Relaxed structures from a DFT study of CH3CHCH adsorbed on Al-terminated γ-TiAl(110)

They can include metastable forms and reference structures, such as a clean host or a free molecule. Learned potentials proposed many of the starting structures, and made any amorphous part.

A slab (Al48C3H5Ti36), relaxed in rev-vdW-DF2 with the first 48 atoms held:
92
Lattice="12.1905 0 0 -4.0635 11.2331 0 0 0 25" pbc="T T F"
Al 0 1.404 6
Al 4.064 1.404 6
Al 8.127 1.404 6
Al 0 4.212 6
Al 4.064 4.212 6
Al 8.127 4.212 6
Al 0 7.021 6
Al 4.064 7.021 6
Al 8.127 7.021 6
Al 0 9.829 6
Al 4.064 9.829 6
Al 8.127 9.829 6
Ti 2.032 0 7.404
Ti 6.095 0 7.404
Ti 10.159 0 7.404
Ti 2.032 2.808 7.404
Ti 6.095 2.808 7.404
Ti 10.159 2.808 7.404
Ti -2.032 5.617 7.404
Ti 2.032 5.617 7.404
Ti 6.095 5.617 7.404
Ti -2.032 8.425 7.404
Ti 2.032 8.425 7.404
Ti 6.095 8.425 7.404
Al 0 1.404 8.808
Al 4.064 1.404 8.808
Al 8.127 1.404 8.808
Al 0 4.212 8.808
Al 4.064 4.212 8.808
Al 8.127 4.212 8.808
Al 0 7.021 8.808
Al 4.064 7.021 8.808
Al 8.127 7.021 8.808
Al 0 9.829 8.808
Al 4.064 9.829 8.808
Al 8.127 9.829 8.808
Ti 2.032 0 10.212
Ti 6.095 0 10.212
Ti 10.159 0 10.212
Ti 2.032 2.808 10.212
Ti 6.095 2.808 10.212
Ti 10.159 2.808 10.212
Ti -2.032 5.617 10.212
Ti 2.032 5.617 10.212
Ti 6.095 5.617 10.212
Ti -2.032 8.425 10.212
Ti 2.032 8.425 10.212
Ti 6.095 8.425 10.212
Al 0.005 1.402 11.64
Al 4.046 1.407 11.639
Al 0.004 4.203 11.628
Al 4.053 4.215 11.631
Al 8.129 4.205 11.64
Al 0.002 7.032 11.624
Al 4.063 7.026 11.637
Al 8.123 7.005 11.631
Al 0.006 9.839 11.624
Al 4.058 9.836 11.636
Al 8.125 9.829 11.628
Al 8.133 1.412 11.654
Ti -1.997 5.604 13.029
Ti 2.002 5.634 13.018
Ti -2.052 8.42 13.017
Ti 6.117 8.415 13.039
Ti 2.026 8.461 13.05
Ti 6.098 0.083 13.109
Ti 2.046 2.804 13.066
Ti 6.054 2.791 13.088
Ti 10.183 2.8 13.074
Ti 6.088 5.582 13.063
Ti -2.028 11.225 13.054
Ti 6.103 11.227 13.057
Al 8.2 4.229 14.343
Al 3.978 4.252 14.347
Al -0.044 9.802 14.323
Al 0.031 1.393 14.374
Al 8.228 1.368 14.444
Al 0.017 4.211 14.357
Al -0.001 7.034 14.354
Al 4.052 7.025 14.351
Al 8.131 7.002 14.355
Al 4.094 9.808 14.352
Al 8.135 9.821 14.357
Al 3.836 1.37 14.676
C 6.023 1.505 14.852
H 6.125 2.654 14.975
C 5.333 1.187 16.13
H 5.405 0.134 16.433
H 5.285 3.194 16.982
C 5.465 2.151 17.293
H 6.479 2.113 17.733
H 4.747 1.91 18.089

A slab (Al48C3H5Ti36), relaxed in rev-vdW-DF2 with the first 48 atoms held:
92
Lattice="12.1905 0 0 -4.0635 11.2331 0 0 0 25" pbc="T T F"
Al 0 1.404 6
Al 4.064 1.404 6
Al 8.127 1.404 6
Al 0 4.212 6
Al 4.064 4.212 6
Al 8.127 4.212 6
Al 0 7.021 6
Al 4.064 7.021 6
Al 8.127 7.021 6
Al 0 9.829 6
Al 4.064 9.829 6
Al 8.127 9.829 6
Ti 2.032 0 7.404
Ti 6.095 0 7.404
Ti 10.159 0 7.404
Ti 2.032 2.808 7.404
Ti 6.095 2.808 7.404
Ti 10.159 2.808 7.404
Ti -2.032 5.617 7.404
Ti 2.032 5.617 7.404
Ti 6.095 5.617 7.404
Ti -2.032 8.425 7.404
Ti 2.032 8.425 7.404
Ti 6.095 8.425 7.404
Al 0 1.404 8.808
Al 4.064 1.404 8.808
Al 8.127 1.404 8.808
Al 0 4.212 8.808
Al 4.064 4.212 8.808
Al 8.127 4.212 8.808
Al 0 7.021 8.808
Al 4.064 7.021 8.808
Al 8.127 7.021 8.808
Al 0 9.829 8.808
Al 4.064 9.829 8.808
Al 8.127 9.829 8.808
Ti 2.032 0 10.212
Ti 6.095 0 10.212
Ti 10.159 0 10.212
Ti 2.032 2.808 10.212
Ti 6.095 2.808 10.212
Ti 10.159 2.808 10.212
Ti -2.032 5.617 10.212
Ti 2.032 5.617 10.212
Ti 6.095 5.617 10.212
Ti -2.032 8.425 10.212
Ti 2.032 8.425 10.212
Ti 6.095 8.425 10.212
Al 0 1.414 11.625
Al 4.063 1.411 11.636
Al 8.124 1.388 11.631
Al 0.005 4.224 11.625
Al 4.06 4.221 11.635
Al 8.127 4.214 11.629
Al -0.017 7.02 11.638
Al 8.132 7.02 11.642
Al -0.011 9.835 11.627
Al 4.064 9.82 11.641
Al 8.131 9.819 11.63
Al 4.067 7.028 11.658
Ti 2.005 0.018 13.018
Ti 2.026 2.845 13.043
Ti 6.123 2.799 13.039
Ti 10.139 2.805 13.018
Ti 6.129 11.217 13.034
Ti -2.027 5.612 13.06
Ti 6.106 5.612 13.06
Ti 2.037 5.7 13.124
Ti -2.01 8.421 13.065
Ti 1.98 8.409 13.078
Ti 6.115 8.416 13.083
Ti 2.02 11.201 13.063
Al 4.05 1.414 14.35
Al -0.045 4.188 14.319
Al 4.101 4.186 14.346
Al 4.127 9.841 14.345
Al -0.082 9.874 14.35
Al 0.001 1.42 14.353
Al 8.132 1.383 14.356
Al 8.137 4.205 14.358
Al 8.16 7.013 14.376
Al 8.148 9.827 14.358
Al 4.159 6.98 14.456
Al -0.207 6.99 14.678
C 1.977 7.129 14.862
H 2.094 8.29 14.929
C 1.27 6.922 16.16
H 1.429 4.759 16.435
H 1.233 7.837 16.777
C 1.492 5.696 17.013
H 2.499 5.71 17.473
H 0.754 5.647 17.829

A slab (Al48C3H5Ti36), relaxed in rev-vdW-DF2 with the first 48 atoms held:
92
Lattice="12.1905 0 0 -4.0635 11.2331 0 0 0 25" pbc="T T F"
Al 0 1.404 6
Al 4.064 1.404 6
Al 8.127 1.404 6
Al 0 4.212 6
Al 4.064 4.212 6
Al 8.127 4.212 6
Al 0 7.021 6
Al 4.064 7.021 6
Al 8.127 7.021 6
Al 0 9.829 6
Al 4.064 9.829 6
Al 8.127 9.829 6
Ti 2.032 0 7.404
Ti 6.095 0 7.404
Ti 10.159 0 7.404
Ti 2.032 2.808 7.404
Ti 6.095 2.808 7.404
Ti 10.159 2.808 7.404
Ti -2.032 5.617 7.404
Ti 2.032 5.617 7.404
Ti 6.095 5.617 7.404
Ti -2.032 8.425 7.404
Ti 2.032 8.425 7.404
Ti 6.095 8.425 7.404
Al 0 1.404 8.808
Al 4.064 1.404 8.808
Al 8.127 1.404 8.808
Al 0 4.212 8.808
Al 4.064 4.212 8.808
Al 8.127 4.212 8.808
Al 0 7.021 8.808
Al 4.064 7.021 8.808
Al 8.127 7.021 8.808
Al 0 9.829 8.808
Al 4.064 9.829 8.808
Al 8.127 9.829 8.808
Ti 2.032 0 10.212
Ti 6.095 0 10.212
Ti 10.159 0 10.212
Ti 2.032 2.808 10.212
Ti 6.095 2.808 10.212
Ti 10.159 2.808 10.212
Ti -2.032 5.617 10.212
Ti 2.032 5.617 10.212
Ti 6.095 5.617 10.212
Ti -2.032 8.425 10.212
Ti 2.032 8.425 10.212
Ti 6.095 8.425 10.212
Al 0.011 1.439 11.632
Al 4.066 1.379 11.626
Al 8.132 1.388 11.636
Al 4.07 4.213 11.629
Al 8.103 4.171 11.6
Al 0.025 4.258 11.643
Al 4.067 7.017 11.631
Al 8.095 7.032 11.599
Al 0.002 9.794 11.645
Al 4.068 9.825 11.64
Al 8.116 9.844 11.614
Al 0.004 7.009 11.736
Ti 2.005 0.006 13.014
Ti 10.203 0.045 13.031
Ti 6.088 2.741 13.008
Ti 2.083 2.837 13.017
Ti 6.118 5.585 13.005
Ti 9.98 5.582 12.967
Ti -2.115 8.417 13.027
Ti 6.098 8.444 13.036
Ti 10.169 2.846 13.082
Ti 2.026 11.163 13.067
Ti 2.119 8.388 13.171
Ti 2.141 5.641 13.267
Al 4.06 1.357 14.347
Al 8.129 1.392 14.347
Al 0.029 4.286 14.309
Al -0.077 9.8 14.345
Al 0.053 1.452 14.361
Al 4.183 4.134 14.356
Al 8.07 4.168 14.356
Al 4.268 6.969 14.376
Al 8.083 7.014 14.36
Al 4.162 9.872 14.36
Al 8.116 9.853 14.352
Al -0.535 7.042 14.578
H 1.811 8.004 15.117
C 1.011 5.969 15.236
C 2.187 6.915 15.227
H 0.981 5.39 16.178
C 2.868 6.948 16.624
H 3.764 7.596 16.681
H 3.156 5.932 16.935
H 2.151 7.351 17.362

A slab (Al48C3H5Ti36), relaxed in rev-vdW-DF2 with the first 48 atoms held:
92
Lattice="12.1905 0 0 -4.0635 11.2331 0 0 0 25" pbc="T T F"
Al 0 1.404 6
Al 4.064 1.404 6
Al 8.127 1.404 6
Al 0 4.212 6
Al 4.064 4.212 6
Al 8.127 4.212 6
Al 0 7.021 6
Al 4.064 7.021 6
Al 8.127 7.021 6
Al 0 9.829 6
Al 4.064 9.829 6
Al 8.127 9.829 6
Ti 2.032 0 7.404
Ti 6.095 0 7.404
Ti 10.159 0 7.404
Ti 2.032 2.808 7.404
Ti 6.095 2.808 7.404
Ti 10.159 2.808 7.404
Ti -2.032 5.617 7.404
Ti 2.032 5.617 7.404
Ti 6.095 5.617 7.404
Ti -2.032 8.425 7.404
Ti 2.032 8.425 7.404
Ti 6.095 8.425 7.404
Al 0 1.404 8.808
Al 4.064 1.404 8.808
Al 8.127 1.404 8.808
Al 0 4.212 8.808
Al 4.064 4.212 8.808
Al 8.127 4.212 8.808
Al 0 7.021 8.808
Al 4.064 7.021 8.808
Al 8.127 7.021 8.808
Al 0 9.829 8.808
Al 4.064 9.829 8.808
Al 8.127 9.829 8.808
Ti 2.032 0 10.212
Ti 6.095 0 10.212
Ti 10.159 0 10.212
Ti 2.032 2.808 10.212
Ti 6.095 2.808 10.212
Ti 10.159 2.808 10.212
Ti -2.032 5.617 10.212
Ti 2.032 5.617 10.212
Ti 6.095 5.617 10.212
Ti -2.032 8.425 10.212
Ti 2.032 8.425 10.212
Ti 6.095 8.425 10.212
Al -0.004 1.396 11.619
Al 4.067 1.413 11.643
Al 8.135 1.41 11.63
Al -0.001 4.198 11.607
Al 0.001 7.038 11.605
Al -0.002 9.848 11.624
Al 4.069 9.818 11.641
Al 8.127 9.814 11.627
Al 4.073 4.22 11.658
Al 8.122 4.238 11.656
Al 4.06 7.004 11.663
Al 8.121 6.993 11.654
Ti 6.122 0.014 13.038
Ti 1.987 2.793 13.041
Ti 6.14 2.818 13.041
Ti 10.173 2.818 13.025
Ti -1.932 5.62 13.031
Ti 1.943 5.617 12.973
Ti -2.012 8.424 13.02
Ti 1.984 8.45 13.033
Ti 6.126 8.394 13.042
Ti -2.059 11.231 13.035
Ti 6.111 11.219 13.021
Ti 5.953 5.608 13.354
Al 4.068 1.365 14.348
Al 8.225 7.012 14.348
Al -0.014 1.389 14.355
Al 8.162 1.419 14.365
Al 3.927 4.04 14.383
Al 0.01 4.202 14.367
Al 8.227 4.229 14.353
Al 0.017 7.042 14.367
Al 8.133 9.806 14.354
Al -0.003 9.851 14.353
Al 4.101 9.869 14.357
Al 3.911 7.213 14.472
C 4.932 5.586 15.282
H 6.05 5.642 15.434
C 4.201 6.108 16.389
H 3.16 5.794 16.537
H 5.773 7.31 17.252
C 4.895 6.724 17.571
H 4.22 7.385 18.132
H 5.254 5.947 18.27
